Relaxed crystal structures

LuAl2F9 (P-3m1), relaxed in r2SCAN:
{"group": "P-3m1", "cell": {"a": 5.352, "c": 6.734}, "sites": [["Lu", "1a", 0, 0, 0], ["Al", "2d", "1/3", "2/3", 0.354], ["F", "3f", 0.5, 0, 0.5], ["F", "6i", 0.1783, 0.8217, 0.1951]]}

LuAlF6 (P-31c), relaxed in r2SCAN:
{"group": "P-31c", "cell": {"a": 5.001, "c": 9.328}, "sites": [["Lu", "2b", 0, 0, 0], ["Al", "2d", "2/3", "1/3", 0.25], ["F", "12i", 0.3672, 0.0485, 0.1359]]}

AlF3 (Cmmm), relaxed in r2SCAN:
{"group": "Cmmm", "cell": {"a": 10.471, "b": 5.274, "c": 3.597}, "sites": [["Al", "4g", 0.1347, 0, 0], ["F", "4i", 0, 0.2196, 0], ["F", "4e", 0.25, 0.25, 0], ["F", "4h", 0.1384, 0, 0.5]]}

AlF3 (P-62c), relaxed in r2SCAN:
{"group": "P-62c", "cell": {"a": 4.886, "c": 8.933}, "sites": [["Al", "4f", "1/3", "2/3", 0.1095], ["F", "6g", 0.3984, 0, 0], ["F", "6h", 0.627, 0.9181, 0.25]]}

AlF3 (I-42d), relaxed in r2SCAN:
{"group": "I-42d", "cell": {"a": 4.433, "c": 15.858}, "sites": [["Al", "8c", 0, 0, 0.2066], ["F", "8d", 0.1524, 0.25, 0.125], ["F", "16e", 0.7034, 0.2792, 0.2152]]}

LuAlF6 (Cmmm), relaxed in r2SCAN:
{"group": "Cmmm", "cell": {"a": 6.98, "b": 7.054, "c": 8.921}, "sites": [["Al", "4k", 0, 0, 0.1598], ["Lu", "4l", 0, 0.5, 0.3057], ["F", "4g", 0.1667, 0, 0], ["F", "8o", 0.1937, 0, 0.2908], ["F", "8n", 0, 0.2554, 0.1652], ["F", "4j", 0, 0.3214, 0.5]]}

AlF3 (P4132), relaxed in r2SCAN:
{"group": "P4_132", "cell": {"a": 5.811}, "sites": [["Al", "4a", 0.375, 0.375, 0.375], ["F", "12d", 0.125, 0.2056, 0.4556]]}

AlF3 (P213), relaxed in r2SCAN:
{"group": "P2_13", "cell": {"a": 5.555}, "sites": [["Al", "4a", 0.3437, 0.3437, 0.3437], ["F", "12b", 0.0932, 0.9599, 0.741]]}

LuAlF6 (C2221), relaxed in r2SCAN:
{"group": "C222_1", "cell": {"a": 9.161, "b": 9.581, "c": 4.354}, "sites": [["Lu", "4b", 0, 0.1582, 0.25], ["Al", "4a", 0.6441, 0, 0], ["F", "4b", 0, 0.5684, 0.25], ["F", "4b", 0, 0.896, 0.25], ["F", "8c", 0.1391, 0.3366, 0.2013], ["F", "8c", 0.2168, 0.0733, 0.2621]]}

AlF3 (P42/mnm), relaxed in PBEsol:
{"group": "P4_2/mnm", "cell": {"a": 4.522, "c": 8.213}, "sites": [["Al", "4e", 0, 0, 0.3256], ["F", "4f", 0.321, 0.321, 0], ["F", "8j", 0.2856, 0.2856, 0.3167]]}
